Relaxed surfaces of CdSb2O6 (P312)

Miller indices refer to the conventional cell with roughly a = 10.4 Å, c = 4.9 Å. A slab's termination, or an adsorbate's site, needn't be the most stable one. Unless it was free, the lattice is the bulk crystal's, which may come from another functional.

A (0001) slab (12 Cd, 72 O and 24 Sb atoms), relaxed in r2SCAN with the first 48 atoms held:
108
Lattice="10.3862 0 0 -5.1931 8.9947 0 0 0 28.7242" pbc="T T F"
O -0.771 1.436 11.863
O 4.335 7.609 11.863
O -3.564 8.944 11.863
O 4.585 1.474 12.026
O 6.817 3.234 12.026
O 4.177 4.287 12.026
O 1.663 3.046 12.105
O -0.899 4.287 12.051
O -3.387 6.031 12.105
O 1.93 6.073 12.051
O -1.031 7.63 12.051
O 1.723 8.912 12.105
Sb 0 2.774 13.127
Sb 5.193 2.998 13.127
Sb -2.525 4.539 13.127
Sb 2.525 4.539 13.127
Sb -2.791 7.608 13.127
Sb 2.791 7.608 13.127
Sb 0 8.912 13.127
O -1.663 3.046 14.149
O 3.387 6.031 14.149
O -1.723 8.912 14.149
O 5.801 1.474 14.229
O 3.569 3.234 14.229
O 0.899 4.287 14.203
O 6.209 4.287 14.229
O -1.93 6.073 14.203
O 1.031 7.63 14.203
O 0.771 1.436 14.392
O -4.335 7.609 14.392
O 3.564 8.944 14.392
Sb 0 0 15.545
Cd 2.813 1.624 15.545
Cd 7.574 1.624 15.545
Cd 5.193 5.747 15.545
Cd 0 5.996 15.545
O -0.771 1.436 16.698
O 4.335 7.609 16.698
O -3.564 8.944 16.698
O 4.585 1.474 16.862
O 1.663 3.046 16.941
O 6.817 3.234 16.862
O -0.899 4.287 16.887
O 4.177 4.287 16.862
O -3.387 6.031 16.941
O 1.93 6.073 16.887
O -1.031 7.63 16.887
O 1.723 8.912 16.941
O 4.498 1.466 7.03
O 6.868 3.162 7.03
O 4.214 4.366 7.03
O -0.855 4.172 7.257
O 2.007 6.168 7.257
O -1.152 7.649 7.257
O 1.617 3.039 7.355
O -3.37 6.074 7.355
O 1.753 8.876 7.355
Sb 5.193 2.998 8.005
Sb 5.116 0.011 8.134
Sb 7.818 4.425 8.134
Sb 2.645 4.559 8.134
Sb 0.105 3.046 8.543
Sb -2.607 7.381 8.543
Sb 2.502 7.562 8.543
O 5.712 1.51 9.295
O 3.645 3.293 9.295
O 6.222 4.192 9.295
O -1.651 3.014 9.371
O 3.408 6.058 9.371
O -1.757 8.917 9.371
O 0.762 1.435 9.533
O 1.072 4.437 9.488
O -1.886 5.848 9.488
O -4.331 7.617 9.533
O 0.814 7.704 9.488
O 3.569 8.937 9.533
Cd 7.467 1.632 10.582
Cd 2.873 1.712 10.582
Cd 5.239 5.651 10.582
Sb 0 0 10.709
Cd 0 5.996 10.748
Sb -2.544 4.542 17.929
Sb 2.532 4.52 17.929
Sb 0.013 8.927 17.929
Sb -0.027 2.729 17.955
Sb 5.193 2.998 17.969
Sb 2.844 7.607 17.955
Sb -2.816 7.654 17.955
O -1.671 3.136 19.014
O 3.312 5.98 19.014
O -1.642 8.873 19.014
O 5.793 1.491 19.118
O 3.588 3.232 19.118
O 0.96 4.221 19.094
O 6.198 4.271 19.118
O -2.018 6.052 19.094
O 1.057 7.716 19.094
O 0.664 1.464 19.201
O -4.257 7.688 19.201
O 3.593 8.837 19.201
Cd 0 5.996 19.694
Cd 7.633 1.487 20.225
Cd 2.664 1.641 20.225
Cd 5.282 5.867 20.225
Sb 0 0 20.641
O 1.655 0.415 21.511
O 9.199 1.226 21.511
O 4.725 7.354 21.511

A (11-20) slab (8 Cd, 48 O and 16 Sb atoms), relaxed in r2SCAN with the first 42 atoms held:
72
Lattice="4.8358 0 0 0 17.9894 0 0 0 28.1612" pbc="T T F"
Sb 2.418 0.082 11.484
Cd 0 2.998 11.484
Sb 2.418 6.221 11.484
Sb 0 8.995 11.484
Cd 0 12.242 11.484
Sb 2.418 14.991 11.484
O 3.519 16.516 12.092
O 3.683 7.558 12.255
O 3.683 10.38 12.342
O 3.494 4.708 12.383
O 3.494 1.365 12.515
O 3.519 13.702 12.5
O 1.396 5.948 13.147
O 1.153 9.045 13.113
O 1.316 14.755 13.108
O 1.396 0.083 13.207
O 1.396 11.958 13.291
O 1.342 2.922 13.414
Sb 2.418 10.382 13.887
Cd 0 16.366 13.864
Sb 2.418 4.456 14.009
Sb 2.418 13.451 14.152
Sb 2.418 1.387 14.275
Cd 0 7.371 14.297
O 3.494 11.917 14.747
O 3.44 2.964 14.871
O 3.683 0.05 15.048
O 3.44 9.077 14.954
O 3.44 14.943 15.014
O 3.519 5.761 15.053
O 1.342 10.36 15.646
O 1.316 4.708 15.661
O 1.153 1.386 15.819
O 1.342 13.702 15.778
O 1.153 16.553 15.906
O 1.316 7.521 16.069
Sb 0 0 16.677
Cd 0 3.248 16.677
Sb 2.418 5.996 16.677
Sb 2.418 9.077 16.677
Cd 0 11.993 16.677
Sb 2.418 15.215 16.677
O 2.598 14.111 7.241
O 1.536 8.724 8.17
O 1.393 11.694 8.234
Cd 4.723 7.349 8.798
Sb 2.5 13.297 8.868
Sb 2.231 10.213 9.125
O 3.496 11.707 9.626
O 3.227 5.838 9.813
O 3.704 8.998 9.849
O 3.561 14.603 9.947
O 1.325 13.62 10.477
O 1.477 1.504 10.589
O 1.053 7.431 10.752
O 1.182 10.339 10.759
O 1.419 16.564 10.754
O 3.654 1.344 17.402
O 3.417 7.569 17.408
O 3.783 16.426 17.409
O 3.359 10.499 17.572
O 3.51 4.626 17.685
O 1.275 5.608 18.215
O 1.132 0.003 18.312
O 1.608 14.833 18.348
O 1.34 2.712 18.535
Sb 2.605 1.218 19.036
Sb 2.335 4.303 19.293
Cd 0.112 16.344 19.363
O 3.443 2.7 19.927
O 3.3 17.718 19.991
O 2.238 5.117 20.92

A (0001) slab (12 Cd, 72 O and 24 Sb atoms), relaxed in r2SCAN with the first 53 atoms held:
108
Lattice="10.3862 0 0 -5.1931 8.9947 0 0 0 30.0406" pbc="T T F"
Sb 0 0 12.026
Cd 2.813 1.624 12.026
Cd 7.574 1.624 12.026
Cd 5.193 5.747 12.026
Cd 0 5.996 12.026
O -0.771 1.436 13.179
O 4.335 7.609 13.179
O -3.564 8.944 13.179
O 4.585 1.474 13.342
O 6.817 3.234 13.342
O 4.177 4.287 13.342
O 1.663 3.046 13.422
O -0.899 4.287 13.368
O -3.387 6.031 13.422
O 1.93 6.073 13.368
O -1.031 7.63 13.368
O 1.723 8.912 13.422
Sb 0 2.774 14.444
Sb 5.193 2.998 14.444
Sb -2.525 4.539 14.444
Sb 2.525 4.539 14.444
Sb -2.791 7.608 14.444
Sb 2.791 7.608 14.444
Sb 0 8.912 14.444
O 5.801 1.474 15.545
O -1.663 3.046 15.466
O 3.569 3.234 15.545
O 0.899 4.287 15.52
O 6.209 4.287 15.545
O 3.387 6.031 15.466
O -1.93 6.073 15.52
O 1.031 7.63 15.52
O -1.723 8.912 15.466
O 0.771 1.436 15.708
O -4.335 7.609 15.708
O 3.564 8.944 15.708
Sb 0 0 16.862
Cd 2.813 1.624 16.862
Cd 7.574 1.624 16.862
Cd 5.193 5.747 16.862
Cd 0 5.996 16.862
O -0.771 1.436 18.015
O 4.335 7.609 18.015
O -3.564 8.944 18.015
O 4.585 1.474 18.178
O 6.817 3.234 18.178
O -0.899 4.287 18.203
O 4.177 4.287 18.178
O 1.93 6.073 18.203
O -1.031 7.63 18.203
O 1.663 3.046 18.258
O -3.387 6.031 18.258
O 1.723 8.912 18.258
Cd 0 5.996 7.803
O 4.527 1.472 8.323
O 6.848 3.185 8.323
O 4.204 4.338 8.323
O -0.925 4.189 8.45
O 2.028 6.099 8.45
O -1.102 7.701 8.45
O 1.559 3.116 8.507
O -3.274 6.087 8.507
O 1.715 8.787 8.507
Sb 5.193 2.998 9.339
Sb 5.165 0.055 9.456
Sb 7.756 4.445 9.456
Sb 2.658 4.494 9.456
Sb 0.096 2.96 9.778
Sb -2.678 7.432 9.778
Sb 2.582 7.598 9.778
O 5.844 1.524 10.57
O -1.674 3.047 10.59
O 3.591 3.172 10.57
O 6.144 4.299 10.57
O 3.391 6.022 10.59
O -1.717 8.921 10.59
O 1.005 4.441 10.658
O -1.85 5.904 10.658
O 0.844 7.645 10.658
O 0.784 1.409 10.793
O -4.365 7.611 10.793
O 3.581 8.969 10.793
Sb -0.009 2.793 19.3
Sb 5.193 2.998 19.277
Sb 2.487 4.534 19.309
Sb -2.51 4.574 19.309
Sb -2.77 7.606 19.3
Sb 2.779 7.59 19.3
Sb 0.023 8.882 19.309
O -1.701 3.064 20.298
O 3.39 5.99 20.298
O -1.689 8.936 20.298
O 5.767 1.496 20.45
O 3.606 3.253 20.45
O 0.927 4.193 20.39
O 6.207 4.246 20.45
O -2.025 6.095 20.39
O 1.098 7.701 20.39
O 0.645 1.441 20.514
O -4.267 7.716 20.514
O 3.622 8.832 20.514
Cd 7.61 1.472 21.508
Cd 2.663 1.668 21.508
Cd 5.306 5.855 21.508
Sb 0 0 21.837
O 1.589 0.486 22.828
O 9.171 1.133 22.828
O 4.82 7.376 22.828

A (10-11) slab (12 Cd, 72 O and 24 Sb atoms), relaxed in r2SCAN with the first 42 atoms held:
108
Lattice="10.3862 0 0 5.1931 10.2122 0 0 0 27.561" pbc="T T F"
O 6.916 2.878 11.449
Cd 10.386 9.861 11.6
O 3.569 6.805 11.749
Cd 5.193 9.642 11.718
O 8.723 6.602 11.768
O 9.528 1.615 11.852
O 4.162 1.723 12.009
Sb 5.193 3.362 12.349
O 5.801 5.254 12.582
O 7.123 0.352 12.746
O 11.157 5.299 12.744
O 1.807 0.341 12.814
Sb 2.403 2.213 12.967
Sb 7.984 2.213 12.967
O 3.47 3.846 13.249
O 8.757 3.989 13.448
O 9.487 8.991 13.592
O 14.563 8.979 13.569
Cd 7.574 6.01 13.671
Cd 13.199 6.01 13.671
O 6.224 2.742 13.904
O 11.244 2.813 14.08
O 6.817 8.052 14.068
O 12.05 7.924 14.227
Sb 10.386 4.58 14.44
Sb 7.861 9.722 14.42
Sb 12.911 9.722 14.42
O 8.58 1.308 14.614
O 3.263 1.371 14.642
O 9.615 6.391 14.775
O 4.585 6.501 14.901
Sb 5.193 8.366 15.15
Sb 10.386 8.168 15.256
O 12.015 5.081 15.479
O 6.209 10.022 15.51
O 11.285 10.01 15.487
O 6.916 5.168 15.709
Cd 5.193 1.939 15.86
Cd 10.386 1.719 15.978
O 8.723 8.892 16.027
O 13.955 9.095 16.008
O 9.528 3.905 16.112
O 6.743 0.522 7.123
O 9.193 9.978 7.561
O 5.637 3.11 8.04
Cd 10.294 8.158 8.042
Sb 5.232 1.296 8.112
O 12.374 8.224 8.396
O 7.192 8.353 8.502
O 11.345 2.907 8.621
Sb 13.123 10.204 8.701
Sb 7.677 10.177 9.011
O 3.518 1.615 9.132
O 8.71 1.818 9.152
O 4.141 6.583 9.265
O 9.429 6.64 9.269
Cd 7.361 3.619 9.381
Cd 2.777 3.759 9.437
O 6.166 0.444 9.616
O 6.799 5.704 9.741
O 0.782 0.431 9.789
O 12.004 5.633 9.905
Sb 7.819 7.348 10.14
Sb 12.959 7.388 10.123
Sb 10.394 2.375 10.169
O 13.725 9.224 10.346
O 8.575 9.214 10.448
O 9.536 4.152 10.488
O 4.601 4.16 10.599
Sb 5.161 6.039 10.849
Sb 10.388 5.852 11.023
O 11.257 7.724 11.087
O 6.188 7.715 11.167
O 1.626 2.776 11.267
O 4.185 3.998 16.269
Sb 5.212 5.651 16.652
O 5.788 7.58 16.857
O 11.16 7.605 16.943
O 1.774 2.566 17.089
O 7.108 2.646 17.087
Sb 2.431 4.446 17.22
Sb 7.969 4.516 17.272
O 3.485 6.117 17.501
O 4.191 1.097 17.689
O 9.356 1.073 17.833
O 8.759 6.301 17.798
Cd 7.557 8.282 17.955
Cd 13.433 8.28 18.11
O 6.294 5.128 18.167
O 11.242 5.059 18.168
O 12.07 10.167 18.343
O 1.607 0.116 18.394
Sb 10.498 6.85 18.662
Sb 2.625 1.806 18.759
Sb 7.713 1.792 18.774
O 8.57 3.604 18.932
O 3.113 3.663 18.947
O 9.559 8.649 19.037
Sb 5.124 0.244 19.178
Sb 10.301 0.393 19.401
O 4.771 8.776 19.463
O 12.054 7.508 19.565
O 6.077 1.846 19.832
O 11.381 1.994 19.97
Cd 10.49 3.971 20.042
O 3.591 0.868 20.204
O 8.777 1.179 20.334
O 10.038 6.029 20.365

A (20-21) slab (16 Cd, 96 O and 32 Sb atoms), relaxed in r2SCAN with the first 58 atoms held:
144
Lattice="10.3862 0 0 5.1931 13.2078 0 0 0 27.3641" pbc="T T F"
O 9.528 3.442 11.272
O 6.817 10.249 11.294
O 4.162 3.594 11.385
O 12.05 10.179 11.485
Cd 7.574 8.188 11.576
Cd 13.199 8.188 11.576
Cd 5.193 1.499 11.667
Cd 10.386 1.329 11.85
O 3.47 6.004 11.875
O 8.757 6.203 12.017
O 6.209 12.579 12.023
O 11.285 12.56 12.005
Sb 2.403 4.367 12.134
Sb 7.984 4.367 12.134
Sb 5.193 10.895 12.216
Sb 10.386 10.742 12.38
O 7.123 2.534 12.526
O 9.615 8.905 12.499
O 1.807 2.545 12.593
O 4.585 9.05 12.583
Sb 10.386 7.082 12.765
O 13.955 11.862 12.794
O 6.224 5.17 12.851
O 8.723 11.676 12.877
O 11.244 5.294 12.995
O 12.015 7.892 13.588
O 4.294 1.318 13.833
O 9.37 1.299 13.816
O 6.916 8.048 13.777
O 8.58 4.042 13.985
O 3.263 4.11 13.991
O 5.801 10.663 14.083
O 11.157 10.757 14.221
Sb 2.668 2.277 14.382
Sb 7.718 2.277 14.382
Sb 5.193 8.797 14.472
O 1.624 0.582 14.587
O 9.528 6.983 14.565
O 4.162 7.135 14.679
O 6.857 0.513 14.778
Cd 7.574 11.729 14.869
Cd 13.199 11.729 14.869
Cd 5.193 5.04 14.961
Cd 10.386 4.87 15.143
O 13.856 9.545 15.168
O 6.092 2.894 15.299
O 11.403 2.912 15.316
O 8.757 9.745 15.31
Sb 7.984 7.908 15.428
Sb 12.789 7.908 15.428
Sb 10.386 1.228 15.51
Sb 5.193 1.075 15.674
O 7.123 6.075 15.819
O 9.615 12.446 15.792
O 12.193 6.086 15.886
O 14.971 12.591 15.876
O 8.762 2.195 16.087
Sb 10.386 10.623 16.059
O 6.814 0.91 7.198
O 4.057 7.32 7.193
O 13.399 10.06 7.182
O 5.646 3.575 7.279
O 9.444 7.431 7.316
O 8.575 10.239 7.447
O 11.366 3.664 7.791
O 4.052 0.271 7.924
O 6.878 6.772 7.88
Sb 12.939 8.414 7.911
Sb 7.963 8.538 7.921
Sb 5.293 1.866 7.965
O 14.696 13.136 7.966
O 12.02 6.652 8.138
Cd 7.385 4.546 8.249
Cd 2.808 4.688 8.26
Cd 4.696 11.066 8.28
O 6.113 9.126 8.446
Cd 10.365 11.084 8.448
O 3.538 2.576 8.74
O 8.735 2.696 8.677
Sb 8.029 0.786 8.754
Sb 5.215 7.34 8.77
O 11.255 8.973 8.767
Sb 2.526 0.955 9.088
Sb 10.343 7.146 9.078
O 9.515 5.358 9.199
O 4.615 5.486 9.233
O 12.236 12.141 9.233
O 7.081 12.311 9.278
Sb 10.399 3.567 9.407
O 3.638 8.31 9.539
O 6.256 1.639 9.624
O 8.716 8.152 9.688
O 0.876 1.719 9.77
O 11.998 4.385 10.368
O 6.903 4.505 10.486
O 14.569 10.968 10.514
O 9.474 10.977 10.557
O 8.533 0.501 10.69
O 5.838 7.127 10.674
O 3.335 0.56 10.831
O 11.152 7.205 10.932
Sb 5.189 5.277 11.145
Sb 7.846 11.917 11.086
Sb 12.908 11.956 11.065
O 6.241 8.721 16.148
O 3.515 1.966 16.207
O 11.247 8.835 16.329
O 12.045 11.418 16.81
O 4.155 4.812 16.966
O 6.906 11.598 17.021
O 9.347 4.84 17.111
O 8.586 7.632 17.306
O 3.255 7.655 17.318
O 0.556 1.034 17.428
O 6.041 1.025 17.415
Sb 2.601 5.868 17.726
Sb 7.732 5.87 17.711
Sb 5.185 12.34 17.8
O 9.586 10.572 17.894
O 11.989 4.152 17.956
O 6.867 4.034 18.058
O 4.246 10.602 18.111
Cd 2.362 2.049 18.16
Cd 5.532 8.703 18.257
Cd 8.268 2.083 18.423
Cd 10.482 8.483 18.51
Sb 5.087 4.5 18.63
O 6.03 6.399 18.562
Sb 12.722 11.265 18.624
O 13.841 12.941 18.576
Sb 7.923 11.376 18.673
Sb 10.289 4.752 18.817
O 11.375 6.438 18.813
O 3.61 0.033 19.026
O 4.364 2.695 19.054
Sb 5.426 0.828 19.214
O 12.211 9.615 19.319
O 7.368 9.694 19.295
O 3.616 5.468 19.427
O 8.75 5.818 19.414
O 6.324 12.342 19.392
O 9.949 3.066 19.521
O 11.323 12.247 19.567
O 6.756 1.796 20.077
